Relaxed structures from a DFT study of an O vacancy near the interface of amorphous Al2O3 on amorphous InGa3Zn2O8

They can include metastable forms and reference structures, such as a clean host or a free molecule. Learned potentials proposed many of the starting structures, and made any amorphous part.

A periodic cell (Al52Ga30In10O157Zn20, charge +2), relaxed in r2SCAN:
269
Lattice="11 0 0 0 11 0 0 0 25.3497" pbc="T T T"
Ga 8.351 3.9 0.204
O 7.851 9.386 0.227
O 0.276 9.915 0.283
In 2.499 3.921 0.431
Zn 7.541 0.332 0.693
Zn 3.576 0.716 0.686
O 5.591 7.212 0.707
Ga 5.534 5.246 0.935
Ga 9.58 9.111 0.919
Ga 3.444 7.357 0.987
O 8.948 5.466 1.136
O 5.771 3.209 1.191
O 3.679 5.483 1.165
In 10.982 6.203 1.24
O 1.519 7.74 1.196
O 8.978 2.834 1.596
O 2.972 2.322 1.693
Zn 10.926 2.883 1.696
O 3.292 10.136 1.732
O 0.369 1.002 1.758
Zn 1.445 9.721 1.895
O 8.997 10.575 2.13
O 6.278 0.38 2.186
O 0.773 4.484 2.341
O 9.882 7.825 2.333
Ga 6.057 2.128 2.603
Zn 8.31 6.47 2.702
O 6.034 5.529 2.766
O 3.952 7.85 2.764
O 7.261 8.04 3.07
Ga 10.312 0.39 3.154
Zn 8.671 3.791 3.192
Ga 5.639 7.303 3.293
Ga 3.879 9.91 3.439
Ga 2.831 2.038 3.474
In 7.311 10.046 3.454
O 0.407 9.859 3.626
O 7.312 2.527 3.909
O 4.666 2.585 3.854
Zn 4.777 4.615 3.853
O 0.964 6.749 3.886
Ga 10.729 8.101 3.963
Ga 1.274 4.853 4.08
O 2.897 0.376 4.158
O 10.089 1.87 4.29
O 8.779 5.327 4.251
Zn 2.815 7.162 4.265
O 5.445 9.815 4.401
O 1.771 2.98 4.616
O 3.133 5.245 4.659
O 8.684 10.727 4.912
O 2.981 8.918 5.027
Ga 8.384 1.6 5.144
O 5.232 7.245 5.147
Zn 1.642 10.349 5.146
Ga 5.546 2.531 5.523
O 5.964 4.332 5.584
O 10.143 8.084 5.684
Zn 10.791 2.962 5.848
O 0.584 4.775 5.856
Ga 4.64 8.862 5.928
O 6.729 1.235 6.063
In 7.891 5.076 6.136
O 8.816 2.976 6.438
Zn 4.883 5.877 6.392
In 2.516 3.917 6.505
Zn 10.854 6.416 6.636
O 4.126 2.479 6.729
In 9.251 9.673 6.679
O 0.787 10.324 6.828
O 4.608 10.456 6.972
Ga 6.377 10.872 7.244
O 7.238 9.269 7.305
O 1.043 2.578 7.521
O 9.234 5.849 7.454
O 3.704 5.129 7.738
O 6.395 6.016 7.66
O 1.345 7.12 7.702
Zn 1.607 0.73 7.811
O 4.297 8.082 7.755
O 9.116 0.42 7.944
Ga 1.007 8.851 7.983
Ga 4.536 1.95 8.431
In 8.143 2.274 8.371
O 6.226 1.18 8.628
O 10.211 9.076 8.599
Zn 3.032 6.753 8.701
In 6.256 7.864 8.74
Ga 3.967 9.81 8.657
O 3.267 0.731 8.882
Ga 5.535 4.851 8.946
O 7.211 3.997 9.182
Zn 8.843 5.204 9.187
O 2.214 9.459 9.214
Ga 0.435 2.758 9.294
O 9.722 3.307 9.542
O 4.541 3.329 9.641
Ga 9.803 10.921 9.645
O 0.439 0.891 9.744
O 5.495 9.67 9.751
O 4.925 6.328 9.935
O 7.867 7.369 9.941
Ga 9.575 8.002 9.966
O 1.582 3.972 10.098
O 10.17 6.313 10.324
Zn 6.474 0.254 10.423
O 8.358 0.964 10.416
Zn 2.237 0.108 10.505
O 2.377 6.987 10.766
Ga 3.193 3.362 10.883
O 9.867 9.546 11.051
In 0.872 5.617 11.163
O 2.614 1.768 11.541
In 8.91 2.666 11.499
Zn 7.822 6.395 11.647
Ga 4.389 6.404 11.718
O 3.077 9.934 11.784
O 5.566 0.992 11.973
O 8.283 4.56 12.123
O 3.646 4.677 12.093
Ga 2.258 8.36 12.07
O 10.753 2.711 12.364
O 6.072 6.847 12.402
Zn 4.691 10.354 12.598
Ga 1.232 1.572 12.731
O 8.463 7.887 12.944
Ga 9.889 9.094 12.855
O 3.587 7.499 13.045
O 0.576 8.126 12.959
O 0.38 5.401 13.172
O 8.212 1.656 13.415
Ga 6.345 1.815 13.38
O 1.02 10.951 13.467
Ga 6.719 8.099 13.61
O 6.179 3.621 13.654
Zn 4.254 4.118 13.799
Al 7.831 4.347 13.804
O 6.226 9.932 13.768
Al 0.035 3.803 13.868
O 1.524 2.815 14.004
Al 0.529 6.827 14.214
O 9.586 10.023 14.418
O 9.387 3.937 14.597
Ga 9.28 0.854 14.764
O 7.448 5.755 14.793
Al 3.644 7.46 14.864
O 4.198 5.674 15.038
O 3.193 9.328 14.988
Al 1.759 10.47 14.991
O 5.522 1.381 15.06
O 1.995 6.648 15.103
O 5.726 7.627 15.152
O 10.237 7.231 15.324
Al 6.332 10.818 15.334
O 3.331 3.405 15.536
Al 5.837 5.824 15.705
O 10.496 1.875 15.759
Al 1.548 2.474 15.776
O 0.741 4.21 15.796
Al 2.497 5.057 15.807
O 2.277 0.879 15.925
Al 8.677 6.525 15.871
Al 9.905 8.972 15.948
O 7.928 0.277 15.978
O 8.219 8.273 16.12
O 0.576 9.643 16.05
Al 4.814 2.671 16.19
Al 9.796 3.52 16.38
O 5.845 4.119 16.482
O 5.613 9.797 16.526
Al 3.927 9.38 16.635
Al 6.554 8.266 16.795
O 8.958 5.118 16.933
O 3.885 7.64 16.86
O 8.105 2.78 16.977
O 6.712 6.411 17.2
Al 7.34 4.319 17.416
O 2.556 5.274 17.545
Al 7.944 1.14 17.556
O 4.349 1.879 17.648
O 1.591 2.528 17.708
O 2.855 10.175 17.654
Al 1.112 9.611 17.775
Al 2.707 0.983 17.91
Al 2.833 6.946 18.107
O 10.206 9.102 18.136
O 10.371 3.437 18.174
O 1.394 7.935 18.206
Al 1.228 4.305 18.349
O 6.532 0.557 18.388
O 9.41 0.797 18.466
O 6.873 8.544 18.511
O 0.921 0.21 18.58
Al 10.965 1.784 18.556
O 0.152 5.704 18.58
Al 9.504 5.036 18.974
Al 7.282 6.835 18.965
Al 10.78 7.418 18.966
O 7.554 4.744 19.106
O 9.028 6.841 19.053
Al 5.15 1.51 19.239
Al 9.513 10.247 19.369
Al 6.393 10.006 19.524
O 4.702 9.34 19.613
O 3.402 0.92 19.673
O 3.507 6.766 19.705
O 1.953 4.221 20.043
O 6 2.874 20.131
O 5.994 6.417 20.099
O 0.533 1.908 20.246
O 8.03 10.148 20.253
Al 1.05 0.155 20.486
Al 6.175 4.67 20.544
Al 4.925 7.822 20.588
O 2.13 9.723 20.591
O 5.708 0.433 20.668
O 9.839 4.687 20.686
O 0.213 7.481 20.682
Al 3.805 10.447 20.69
Al 2.997 5.487 20.794
O 10.503 10.335 20.788
Al 1.381 3.026 21.252
O 4.418 4.593 21.38
O 6.32 8.668 21.444
Al 6.618 1.781 21.498
Al 1.763 8.144 21.535
Al 0.1 5.811 21.556
O 1.863 6.25 21.899
O 3.648 8.178 21.856
Al 7.684 9.596 21.907
O 8.302 2.342 21.953
O 7.237 4.873 22.027
Al 8.907 4.182 22.136
O 1.071 0.419 22.279
O 2.755 2.446 22.257
O 0.504 3.999 22.392
O 3.949 10.906 22.501
Al 10.69 10.193 22.606
Al 4.186 3.401 22.673
O 9.162 9.066 22.732
O 7.161 0.127 22.846
O 5.675 2.459 22.849
O 9.847 6.023 22.795
O 0.876 8.831 23.04
Al 2.542 0.829 23.058
Al 6.638 5.779 23.436
O 5.064 6.398 23.403
Al 8.522 1.398 23.468
Al 4.264 7.913 23.463
Al 5.426 10.821 23.522
Al 9.317 7.478 23.558
O 10.009 0.493 23.887
O 9.308 3.725 23.918
O 7.634 7.135 24.02
Al 0.072 3.987 24.067
O 5.468 9.14 24.082
O 4.086 3.506 24.432
O 2.951 8.039 24.63
O 2.138 0.574 24.714
Al 5.736 2.603 24.767
O 6.69 4.602 24.818
Al 1.123 8.408 24.787
O 5.154 0.87 24.91
O 7.56 1.937 24.868
O 0.956 5.188 24.996
O 10.328 7.719 25.002
O 0.549 2.622 25.089
Al 6.64 8.217 25.053
Al 0.431 0.776 25.239

A periodic cell (Al52Ga30In10O157Zn20, charge +2), relaxed in r2SCAN:
269
Lattice="11 0 0 0 11 0 0 0 25.3497" pbc="T T T"
Ga 8.356 3.869 0.177
O 7.844 9.371 0.231
O 0.293 9.884 0.272
In 2.507 3.898 0.433
Zn 7.53 0.328 0.704
Zn 3.597 0.674 0.702
O 5.571 7.182 0.661
Ga 9.583 9.1 0.904
Ga 5.538 5.232 0.965
Ga 3.473 7.337 1.006
O 8.944 5.436 1.112
O 5.764 3.203 1.196
O 3.681 5.456 1.175
In 10.983 6.178 1.23
O 1.534 7.708 1.198
O 9.006 2.796 1.553
O 0.385 0.977 1.74
O 2.984 2.289 1.694
Zn 10.946 2.857 1.662
O 3.324 10.079 1.742
Zn 1.468 9.687 1.886
O 8.995 10.553 2.127
O 6.272 0.367 2.212
O 0.777 4.458 2.315
O 9.869 7.809 2.304
Ga 6.039 2.122 2.612
Zn 8.287 6.461 2.648
O 6.018 5.526 2.802
O 3.969 7.799 2.812
Ga 10.325 0.364 3.13
Zn 8.699 3.766 3.134
O 7.244 8.006 3.09
Ga 5.638 7.277 3.44
Ga 2.827 2.005 3.475
Ga 3.889 9.851 3.464
In 7.301 10.013 3.461
O 0.42 9.839 3.607
O 7.322 2.545 3.872
O 4.653 2.579 3.865
Zn 4.739 4.615 3.874
O 0.925 6.724 3.873
Ga 10.707 8.093 3.935
Ga 1.242 4.818 4.066
O 2.918 0.337 4.155
O 8.8 5.311 4.175
O 10.078 1.829 4.269
Zn 2.768 7.129 4.288
O 5.447 9.717 4.442
O 1.749 2.944 4.6
O 3.086 5.219 4.644
O 8.653 10.698 4.925
Ga 8.354 1.57 5.09
O 2.979 8.872 5.057
Zn 1.647 10.323 5.147
O 5.257 7.173 5.286
Ga 5.503 2.524 5.543
O 5.947 4.322 5.603
O 10.105 8.089 5.641
Zn 10.813 2.875 5.828
O 0.515 4.736 5.823
O 6.68 1.194 5.994
In 7.9 5.029 6.025
Ga 4.608 8.799 6.007
O 8.774 2.954 6.375
In 2.463 3.917 6.511
Zn 4.892 5.799 6.562
Zn 10.838 6.423 6.57
In 9.205 9.627 6.694
O 4.102 2.473 6.755
O 0.833 10.326 6.835
O 4.552 10.422 7.024
Ga 6.33 10.855 7.203
O 9.153 5.928 7.338
O 7.18 9.248 7.318
O 1.065 2.516 7.464
O 1.321 7.136 7.621
Zn 1.677 0.699 7.839
O 3.559 5.137 7.752
O 6.41 5.86 7.84
O 9.13 0.378 7.941
O 4.29 8.044 7.86
Ga 1.015 8.853 7.985
In 8.184 2.238 8.29
Ga 4.538 1.956 8.45
O 6.25 1.193 8.577
O 10.217 9.052 8.563
Ga 3.959 9.808 8.744
Zn 2.907 6.686 8.756
In 6.227 7.84 8.808
O 3.287 0.756 8.998
Zn 8.897 5.241 9.061
O 9.798 3.345 9.225
Ga 5.711 4.798 9.219
O 2.196 9.475 9.249
Ga 0.502 2.748 9.267
O 7.371 3.918 9.51
O 0.485 0.901 9.729
O 4.634 3.306 9.695
Ga 9.84 10.965 9.656
O 5.483 9.692 9.842
O 1.739 3.936 9.964
O 7.855 7.495 9.991
Ga 9.588 8.037 9.964
O 4.966 6.286 10.062
O 10.089 6.301 10.288
Zn 6.54 0.291 10.389
O 8.404 1.068 10.386
Zn 2.167 0.115 10.617
O 2.102 6.94 10.687
Ga 3.236 3.336 10.913
O 9.924 9.587 11.015
In 0.727 5.406 11.121
In 8.781 2.975 11.19
O 2.693 1.773 11.717
Zn 7.997 6.54 11.718
O 10.712 3.412 11.791
Ga 4.597 6.323 11.857
O 3.039 9.893 11.869
O 5.628 0.979 11.958
Ga 2.265 8.24 11.996
O 3.732 4.636 12.118
O 8.267 4.694 12.218
O 6.216 6.903 12.49
Zn 4.761 10.305 12.487
Ga 10.068 9.337 12.861
O 3.589 7.384 12.992
O 8.612 8.027 12.97
Ga 1.615 1.44 13.143
O 0.67 10.855 13.134
O 0.282 5.605 13.187
O 0.716 8.305 13.187
Ga 6.398 1.803 13.368
O 8.268 1.783 13.432
Al 10.762 3.958 13.458
O 6.18 3.607 13.657
Ga 6.872 8.163 13.692
Zn 4.268 4.05 13.824
O 6.256 9.956 13.774
Al 7.821 4.317 13.852
O 1.097 2.972 13.966
Al 0.511 6.914 14.311
O 9.508 10.079 14.473
O 9.422 3.948 14.616
Al 1.582 10.212 14.622
Ga 9.249 0.905 14.785
O 7.462 5.725 14.847
Al 3.641 7.401 14.82
O 2.145 0.886 14.942
O 3.105 9.222 14.862
O 5.522 1.393 15.056
O 4.201 5.627 15.058
O 1.997 6.588 15.134
O 5.7 7.609 15.136
Al 6.332 10.838 15.336
O 10.213 7.257 15.448
O 3.28 3.316 15.453
Al 1.388 2.398 15.698
Al 5.842 5.804 15.701
O 10.49 1.842 15.845
Al 2.513 5.005 15.835
Al 8.642 6.537 15.947
O 7.905 0.306 16.003
Al 9.813 9.005 15.978
O 0.531 9.653 15.951
O 8.114 8.291 16.076
Al 4.789 2.648 16.191
O 0.841 4.165 16.183
Al 9.857 3.528 16.398
O 5.83 4.089 16.494
Al 3.849 9.448 16.477
O 5.545 9.825 16.484
Al 6.44 8.264 16.786
O 3.883 7.729 16.85
O 8.135 2.784 17.002
O 8.974 5.1 16.968
O 6.709 6.394 17.198
O 2.762 10.431 17.333
Al 7.337 4.302 17.422
Al 7.949 1.145 17.579
O 1.601 2.222 17.569
O 2.657 5.3 17.564
O 4.344 1.889 17.688
Al 1.087 9.662 17.65
O 10.162 9.113 18.04
Al 2.778 1.007 18.144
Al 2.851 6.992 18.083
O 10.444 3.413 18.209
Al 1.173 4.357 18.152
O 1.424 8.022 18.17
O 6.537 0.539 18.395
O 9.419 0.793 18.477
Al 10.995 1.726 18.542
O 0.145 5.759 18.504
O 6.811 8.528 18.493
O 0.88 0.086 18.684
Al 9.511 5.063 18.944
Al 10.786 7.453 18.915
Al 7.268 6.835 18.957
O 9.019 6.871 19.02
O 7.549 4.757 19.107
Al 5.22 1.491 19.268
Al 9.541 10.24 19.359
O 4.659 9.354 19.598
Al 6.386 9.965 19.557
O 3.501 6.794 19.692
O 3.47 0.902 19.767
O 1.924 4.196 19.923
O 6.044 2.861 20.136
O 5.989 6.414 20.105
O 0.58 1.856 20.234
O 8.051 10.114 20.223
Al 1.01 0.099 20.545
Al 6.184 4.664 20.538
O 9.84 4.708 20.65
O 0.223 7.487 20.635
Al 4.907 7.814 20.565
O 2.139 9.719 20.638
O 5.757 0.418 20.694
Al 2.983 5.447 20.698
O 10.471 10.29 20.831
Al 3.816 10.398 20.769
Al 1.383 3.041 21.19
O 4.398 4.558 21.322
O 6.314 8.712 21.37
Al 6.647 1.776 21.517
Al 0.098 5.818 21.514
Al 1.77 8.122 21.523
O 1.871 6.221 21.831
O 3.659 8.2 21.857
Al 7.697 9.598 21.889
O 8.329 2.332 21.957
O 7.248 4.856 22.021
Al 8.932 4.187 22.12
O 2.735 2.443 22.231
O 1.052 0.381 22.326
O 0.493 3.989 22.348
O 3.958 10.919 22.535
Al 4.176 3.391 22.649
Al 10.676 10.147 22.645
O 5.674 2.457 22.844
O 9.851 6.015 22.765
O 9.144 9.038 22.75
O 7.183 0.119 22.855
O 0.87 8.775 23.038
Al 2.533 0.837 23.067
O 5.068 6.375 23.333
Al 6.636 5.75 23.433
Al 8.539 1.391 23.476
Al 4.271 7.887 23.461
Al 5.445 10.816 23.537
Al 9.314 7.448 23.56
O 10.003 0.461 23.915
O 9.328 3.718 23.901
Al 0.096 3.965 24.037
O 7.632 7.104 24.021
O 5.485 9.12 24.056
O 4.073 3.484 24.413
O 2.966 8.007 24.633
O 2.162 0.554 24.726
Al 5.733 2.608 24.763
O 6.678 4.576 24.814
Al 1.137 8.366 24.786
O 5.183 0.858 24.93
O 7.563 1.939 24.864
O 0.965 5.168 24.977
O 10.332 7.691 24.997
Al 6.644 8.198 25.047
O 0.572 2.597 25.056
Al 0.448 0.748 25.231

A periodic cell (Al52Ga30In10O157Zn20), relaxed in r2SCAN:
269
Lattice="11 0 0 0 11 0 0 0 25.3497" pbc="T T T"
Ga 8.344 3.885 0.189
O 7.845 9.37 0.208
O 0.278 9.886 0.262
In 2.485 3.895 0.449
Zn 7.56 0.329 0.709
Zn 3.578 0.668 0.697
O 5.556 7.181 0.653
Ga 9.573 9.09 0.907
Ga 5.521 5.229 0.953
Ga 3.453 7.341 1
O 8.947 5.449 1.102
O 5.751 3.194 1.185
O 3.665 5.46 1.161
O 1.519 7.718 1.193
In 10.986 6.18 1.254
O 8.979 2.806 1.555
O 2.969 2.276 1.686
Zn 10.92 2.83 1.694
O 3.304 10.062 1.712
O 0.362 0.952 1.753
Zn 1.44 9.708 1.891
O 8.989 10.556 2.099
O 6.268 0.356 2.185
O 0.785 4.434 2.299
O 9.863 7.808 2.312
Ga 6.041 2.109 2.598
Zn 8.285 6.44 2.667
O 6.024 5.523 2.774
O 3.963 7.797 2.792
O 7.242 8.013 3.037
Ga 10.291 0.348 3.167
Zn 8.715 3.739 3.182
Ga 5.642 7.277 3.406
Ga 3.879 9.829 3.434
Ga 2.834 1.993 3.472
In 7.304 10.018 3.457
O 0.41 9.827 3.614
O 4.656 2.557 3.848
O 0.934 6.709 3.814
O 7.318 2.523 3.863
Zn 4.773 4.598 3.877
Ga 10.711 8.07 3.947
Ga 1.253 4.804 4.049
O 2.911 0.314 4.128
O 10.064 1.892 4.226
O 8.79 5.309 4.198
Zn 2.776 7.112 4.276
O 5.445 9.694 4.394
O 1.75 2.93 4.589
O 3.094 5.206 4.6
O 8.743 10.711 4.85
O 2.984 8.856 5.041
Ga 8.364 1.575 5.102
Zn 1.655 10.306 5.147
O 5.264 7.156 5.246
Ga 5.525 2.495 5.529
O 5.961 4.297 5.568
O 10.133 8.06 5.663
Zn 10.793 2.9 5.838
O 0.535 4.746 5.805
O 6.689 1.133 5.939
Ga 4.634 8.791 5.972
In 7.915 5.037 6.084
O 8.783 2.954 6.388
In 2.476 3.896 6.484
Zn 4.921 5.768 6.523
Zn 10.865 6.404 6.625
O 4.105 2.451 6.72
In 9.268 9.664 6.675
O 0.815 10.309 6.827
O 4.597 10.412 6.984
Ga 6.374 10.845 7.221
O 7.243 9.239 7.289
O 9.223 5.849 7.416
O 1.052 2.528 7.467
O 3.571 5.125 7.706
O 1.33 7.127 7.7
Zn 1.674 0.703 7.809
O 6.452 5.845 7.777
O 4.334 8.04 7.801
O 9.163 0.418 7.912
Ga 1.019 8.857 8.011
In 8.203 2.269 8.339
Ga 4.56 1.973 8.426
O 6.263 1.198 8.567
O 10.224 9.089 8.617
Zn 3.023 6.722 8.674
Ga 3.994 9.795 8.697
In 6.293 7.824 8.765
O 3.314 0.748 8.935
Ga 5.766 4.798 9.204
Zn 8.97 5.222 9.172
O 2.236 9.471 9.233
Ga 0.511 2.737 9.267
O 9.814 3.323 9.421
O 7.392 3.934 9.567
Ga 9.847 10.926 9.639
O 0.501 0.879 9.74
O 4.628 3.329 9.671
O 5.523 9.66 9.781
O 5.004 6.3 9.985
O 7.907 7.36 9.98
Ga 9.609 8.02 10.002
O 1.671 3.952 10.057
O 10.252 6.333 10.295
Zn 6.532 0.251 10.384
O 8.393 0.963 10.395
Zn 2.251 0.156 10.548
O 2.479 7.028 10.777
Ga 3.25 3.362 10.898
In 0.969 5.629 11.094
O 9.908 9.559 11.084
In 8.78 2.809 11.312
O 2.648 1.816 11.666
Ga 4.386 6.445 11.733
Zn 7.85 6.419 11.704
O 3.071 9.983 11.838
O 5.624 1.016 11.945
O 3.648 4.708 12.102
Ga 2.271 8.394 12.09
O 10.703 2.734 12.163
O 8.442 4.645 12.258
O 6.078 6.869 12.436
Zn 4.733 10.396 12.548
Ga 1.183 1.649 12.757
Ga 9.903 9.131 12.883
O 8.475 7.917 12.998
O 0.609 8.184 13.024
O 0.363 5.454 13.124
O 3.584 7.519 13.085
Ga 6.372 1.829 13.372
O 0.963 0.032 13.507
O 8.24 1.778 13.503
O 6.19 3.642 13.634
Al 10.831 3.845 13.564
Ga 6.719 8.134 13.622
Zn 4.277 4.152 13.796
O 6.232 9.961 13.782
Al 7.856 4.295 13.868
O 1.232 2.912 14.094
Al 0.538 6.837 14.212
O 9.573 10.041 14.461
O 9.452 3.966 14.665
Ga 9.28 0.877 14.81
O 7.461 5.714 14.845
Al 3.622 7.456 14.89
O 3.159 9.334 15.006
Al 1.735 10.491 14.993
O 5.519 1.398 15.056
O 4.206 5.686 15.068
O 1.985 6.602 15.125
O 5.75 7.631 15.174
O 10.251 7.23 15.34
Al 6.328 10.84 15.345
O 3.309 3.394 15.468
Al 5.843 5.825 15.719
Al 1.4 2.462 15.832
O 2.244 0.908 15.917
O 10.478 1.854 15.903
Al 2.519 5.032 15.857
Al 8.699 6.514 15.878
O 7.919 0.281 16.009
Al 9.901 8.97 15.965
O 0.57 9.648 16.068
Al 4.781 2.674 16.172
O 0.81 4.21 16.204
O 8.226 8.251 16.153
Al 9.831 3.539 16.442
O 5.828 4.111 16.489
O 5.606 9.807 16.53
Al 3.916 9.404 16.63
Al 6.547 8.263 16.799
O 3.883 7.668 16.868
O 8.095 2.793 16.991
O 8.958 5.127 16.973
O 6.684 6.4 17.233
Al 7.324 4.327 17.425
Al 7.939 1.155 17.575
O 4.335 1.888 17.643
O 2.658 5.287 17.593
O 2.845 10.195 17.658
O 1.569 2.456 17.788
Al 1.107 9.607 17.787
Al 2.699 0.99 17.924
Al 2.855 6.962 18.126
O 10.195 9.082 18.147
O 10.327 3.42 18.25
Al 1.196 4.317 18.207
O 1.401 7.935 18.221
O 6.52 0.559 18.392
O 9.385 0.789 18.508
O 6.861 8.544 18.516
O 0.88 0.168 18.628
Al 10.951 1.772 18.598
O 0.137 5.713 18.562
Al 9.501 5.03 18.989
Al 7.272 6.834 18.977
Al 10.774 7.41 18.974
O 7.537 4.739 19.122
O 9.015 6.837 19.095
Al 5.141 1.509 19.236
Al 9.507 10.231 19.382
Al 6.385 10.012 19.517
O 4.702 9.333 19.633
O 3.411 0.911 19.676
O 3.503 6.79 19.735
O 1.912 4.226 20
O 5.994 2.867 20.127
O 5.985 6.415 20.114
O 0.505 1.872 20.296
O 8.017 10.12 20.26
Al 1.02 0.126 20.515
Al 6.165 4.664 20.54
Al 4.92 7.815 20.618
O 2.122 9.711 20.599
O 5.71 0.429 20.67
O 9.833 4.679 20.698
O 0.215 7.464 20.688
Al 3.794 10.437 20.698
Al 2.974 5.463 20.759
O 10.479 10.301 20.817
Al 1.373 3.038 21.219
O 4.394 4.567 21.352
Al 6.606 1.778 21.496
Al 1.765 8.125 21.54
O 6.309 8.645 21.483
Al 0.103 5.793 21.563
O 1.87 6.232 21.895
O 3.638 8.197 21.875
Al 7.675 9.578 21.917
O 8.29 2.326 21.95
O 7.226 4.856 22.027
Al 8.897 4.172 22.137
O 2.735 2.431 22.237
O 1.062 0.37 22.309
O 0.513 3.996 22.39
O 3.944 10.908 22.5
Al 10.677 10.156 22.63
Al 4.163 3.39 22.661
O 9.147 9.039 22.746
O 5.659 2.456 22.84
O 9.839 6.005 22.797
O 7.154 0.11 22.851
O 0.866 8.792 23.043
Al 2.532 0.823 23.062
O 5.051 6.377 23.344
Al 6.621 5.761 23.435
Al 8.51 1.382 23.467
Al 4.259 7.892 23.471
Al 5.419 10.806 23.524
Al 9.305 7.451 23.568
O 9.99 0.469 23.893
O 9.306 3.698 23.903
O 7.619 7.112 24.022
Al 0.073 3.962 24.062
O 5.453 9.128 24.089
O 4.06 3.49 24.42
O 2.946 8.007 24.631
O 2.141 0.555 24.718
Al 5.716 2.594 24.762
O 6.673 4.582 24.812
Al 1.122 8.373 24.789
O 5.138 0.861 24.902
O 7.54 1.923 24.858
O 0.947 5.167 24.99
O 10.324 7.693 25
O 0.544 2.591 25.075
Al 6.63 8.204 25.054
Al 0.43 0.746 25.238
